Relaxed structures: bilayer TaSe2I2

The layers stand free in vacuum.

One layer alone (4 I, 4 Se and 2 Ta atoms), relaxed in r2SCAN+rVV10:
10
Lattice="6.9847 -0.0034 0 -3.312 6.1495 0 0 0 25.92" pbc="T T F"
Se 1.449 2.426 14.28
I 5.109 1.637 14.818
I -0.978 5.275 14.818
Se 2.413 4.038 15.608
Ta 2.633 1.587 16.474
Ta 0.15 3.07 16.474
Se 0.37 0.619 17.34
I 4.659 3.016 18.13
I 0.449 5.532 18.13
Se 1.333 2.231 18.668
